Relaxed structures from a DFT study of a free-standing (111) film of 5 cation layers cut from polar orthorhombic (Pca21) ZrO2; polar axis c, with 1 × (O replaced by 2 Cl) on each face per 46 Å² cell

They can include metastable forms, forms that only their symmetry keeps from distorting, and reference structures, such as a clean host or a free molecule. Many lattices were held, and may come from another functional. Learned potentials proposed many of the starting structures, and made any amorphous part.

A film (4 Cl, 38 O and 20 Zr atoms), relaxed in r2SCAN+rVV10:
62
Lattice="7.1749 0 0 3.5716 6.3778 0 0 0 30.7" pbc="T T F"
Cl 5.765 4.283 7.01
Cl 8.728 5.957 7.331
O 0.985 0.232 8.164
O 3.625 2.593 8.366
Zr 3.653 4.921 8.81
Zr 1.831 1.744 9.057
O 6.985 2.54 9.061
Zr 5.216 1.579 9.185
Zr 7.135 4.633 9.189
O 9.031 3.932 9.594
O 3.459 0.279 9.73
O 5.169 4.459 9.968
O 6.408 0.024 10.151
O 1.599 1.541 11.058
O 4.718 2.061 11.061
O 7.224 4.573 11.378
Zr 3.465 0.456 11.916
O 3.375 4.481 12.022
Zr 7.108 0.247 12.113
Zr 8.856 3.417 12.113
Zr 5.377 3.744 12.081
O 6.948 2.277 12.737
O 5.392 5.839 12.696
O 5.171 0.03 12.85
O 2.951 2.05 13.166
O 8.352 3.996 14.005
O 5.133 3.575 14.098
O 7.169 0.167 14.372
O 3.394 0.089 14.933
Zr 7.039 2.44 14.891
Zr 8.918 5.71 15.027
Zr 5.223 5.46 15.131
Zr 3.508 2.271 15.172
O 5.378 1.474 15.698
O 1.563 1.928 15.796
O 3.325 4.277 15.806
O 6.616 4.082 16.097
O 4.819 5.949 17.044
O 8.743 5.641 17.106
O 3.537 2.141 17.395
O 6.951 2.101 17.879
Zr 3.425 4.46 17.951
Zr 5.213 1.112 18.065
Zr 1.7 1.345 18.141
Zr 7.092 4.292 18.07
O 8.895 3.5 18.522
O 5.164 3.808 18.781
O 6.838 6.246 18.77
O 10.399 6.201 19.088
O 4.764 1.483 20
O 1.781 1.424 20.236
O 7.094 4.205 20.353
O 3.309 3.943 20.689
Zr 5.245 3.293 20.889
Zr 6.964 6.362 20.86
Zr 7.024 0.022 21.078
Zr 8.67 3.32 21.367
O 6.811 1.975 21.606
O 5.208 5.473 21.59
O 8.774 5.662 21.551
Cl 3.626 1.814 22.726
Cl 8.198 3.675 23.69

A film (4 Cl, 38 O and 20 Zr atoms), relaxed in r2SCAN+rVV10:
62
Lattice="7.1749 0 0 3.5716 6.3778 0 0 0 30.6" pbc="T T F"
Cl 5.731 4.894 7.007
Cl 3.547 2.502 7.383
O 8.725 5.675 8.07
O 0.312 0.465 8.166
Zr 3.505 4.927 8.734
Zr 5.441 1.164 9.047
Zr 1.652 1.664 9.045
O 6.869 2.683 8.972
Zr 7.207 4.698 9.112
O 3.35 0.397 9.564
O 9.172 3.654 9.651
O 5.064 4.679 9.916
O 9.862 6.28 10.317
O 4.717 2.074 10.826
O 1.474 1.425 11
O 7.267 4.625 11.235
Zr 3.507 0.475 11.798
Zr 5.367 3.725 11.92
Zr 8.857 3.387 12.026
O 3.379 4.466 12.08
Zr 7.171 0.218 12.178
O 6.954 2.299 12.635
O 5.472 5.803 12.678
O 5.151 0.119 12.839
O 2.92 2.017 13.051
O 8.313 4.039 13.888
O 5.134 3.522 13.979
O 7.195 0.19 14.315
Zr 7.033 2.461 14.801
O 3.386 0.109 14.93
Zr 5.244 5.41 15.025
Zr 8.91 5.719 14.951
Zr 3.525 2.263 15.082
O 5.4 1.47 15.634
O 1.566 2.015 15.717
O 3.338 4.284 15.684
O 6.588 4.074 16.025
O 4.793 5.983 16.926
O 8.743 5.622 17.017
O 3.557 2.158 17.292
O 6.957 2.11 17.828
Zr 3.44 4.471 17.832
Zr 5.223 1.103 17.978
Zr 1.718 1.355 18.037
Zr 7.111 4.285 18.006
O 8.924 3.506 18.453
O 5.162 3.845 18.703
O 6.844 6.252 18.666
O 10.374 6.185 19.002
O 4.743 1.506 19.897
O 1.776 1.419 20.137
O 7.103 4.203 20.257
O 3.319 3.953 20.663
Zr 5.253 3.293 20.807
Zr 6.966 6.369 20.768
Zr 7.031 0.007 20.99
Zr 8.675 3.312 21.276
O 6.804 1.965 21.511
O 5.224 5.474 21.504
O 8.77 5.675 21.457
Cl 3.61 1.79 22.644
Cl 8.185 3.677 23.593

A film (4 Cl, 38 O and 20 Zr atoms), relaxed in r2SCAN+rVV10:
62
Lattice="7.1749 0 0 3.5716 6.3778 0 0 0 30.5" pbc="T T F"
Cl 5.718 4.872 6.979
Cl 3.53 2.475 7.362
O 8.704 5.652 8.049
O 0.298 0.436 8.137
Zr 3.489 4.901 8.712
O 6.856 2.657 8.926
Zr 5.429 1.138 9.02
Zr 1.63 1.64 9.021
Zr 7.184 4.669 9.086
O 3.33 0.373 9.55
O 9.152 3.632 9.624
O 5.053 4.64 9.883
O 9.86 6.257 10.289
O 4.731 2.041 10.803
O 1.441 1.419 10.98
O 7.237 4.585 11.217
Zr 3.489 0.45 11.768
Zr 5.335 3.703 11.903
Zr 8.842 3.367 11.992
O 3.368 4.445 12.03
Zr 7.133 0.206 12.168
O 5.439 5.803 12.639
O 6.929 2.28 12.663
O 5.129 0.048 12.799
O 2.962 2.019 12.99
O 8.389 3.967 13.88
O 5.12 3.56 13.984
O 7.137 0.13 14.32
O 3.371 0.124 14.801
Zr 7.008 2.463 14.834
Zr 8.83 5.686 14.935
Zr 3.478 2.273 15.029
Zr 5.244 5.433 14.984
O 5.326 1.488 15.568
O 1.557 1.871 15.647
O 3.303 4.286 15.716
O 6.747 4.167 15.931
O 8.688 5.703 17.037
O 5.044 5.854 16.951
O 3.474 2.113 17.283
O 6.922 2.19 17.524
Zr 3.361 4.471 17.797
Zr 5.209 1.211 17.918
Zr 1.564 1.335 17.972
Zr 7.02 4.381 18.005
O 8.836 3.521 18.362
O 5.1 3.719 18.6
O 10.56 6.317 18.724
O 6.872 6.377 18.85
O 5.383 1.469 19.932
O 1.358 1.499 20.108
O 7.034 3.957 20.23
O 3.274 4.325 20.263
Zr 6.939 0.052 20.747
Zr 5.079 3.391 20.721
Zr 3.325 0.222 20.868
Zr 8.841 3.416 21.173
O 5.188 5.551 21.417
O 8.643 5.688 21.356
O 3.458 2.132 21.495
Cl 6.645 2.018 22.54
Cl 9.232 3.801 23.521

A film (4 Cl, 38 O and 20 Zr atoms), relaxed in r2SCAN+rVV10:
62
Lattice="7.1749 0 0 3.5716 6.3778 0 0 0 31.1" pbc="T T F"
Cl 6.46 4.246 7.021
Cl 9.065 6.004 7.985
O 3.365 2.466 9.099
O 5.058 5.903 9.055
O 7.041 2.325 9.159
Zr 6.873 4.599 9.37
Zr 1.635 1.454 9.625
Zr 5.191 1.58 9.794
Zr 3.447 4.648 9.809
O 5.259 3.703 10.296
O 8.687 4.02 10.262
O 3.611 0.127 10.415
O 6.686 0.162 10.618
O 1.628 1.627 11.631
O 5.086 1.689 11.826
O 3.419 4.359 11.944
O 6.948 4.489 12.168
Zr 3.411 0.324 12.53
Zr 6.962 0.384 12.638
Zr 8.744 3.557 12.559
Zr 5.211 3.58 12.669
O 5.132 5.902 13.173
O 8.787 5.859 13.198
O 3.293 2.242 13.499
O 7.003 2.267 13.46
O 8.73 3.742 14.649
O 5.177 3.732 14.695
O 3.382 0.096 14.941
O 6.972 0.122 14.984
Zr 3.362 2.417 15.528
Zr 8.735 5.609 15.531
Zr 6.973 2.456 15.569
Zr 5.171 5.648 15.572
O 5.166 1.566 16.116
O 1.58 1.591 16.16
O 3.359 4.333 16.406
O 6.982 4.322 16.451
O 5.243 5.822 17.601
O 8.707 5.798 17.641
O 3.402 2.163 17.927
O 6.922 2.207 17.903
Zr 3.324 4.485 18.432
Zr 5.176 1.303 18.463
Zr 6.966 4.507 18.541
Zr 1.552 1.364 18.569
O 8.763 3.576 18.932
O 5.116 3.706 19.157
O 10.624 6.376 19.274
O 3.336 0.06 19.469
O 5.453 1.526 20.483
O 1.353 1.559 20.686
O 7.023 4.045 20.839
O 3.276 4.362 20.805
Zr 6.946 0.108 21.306
Zr 5.088 3.417 21.293
Zr 3.327 0.233 21.475
Zr 8.837 3.466 21.73
O 8.669 5.741 21.942
O 3.477 2.162 22.045
O 5.17 5.599 22.002
Cl 6.646 2.062 23.115
Cl 9.253 3.819 24.079
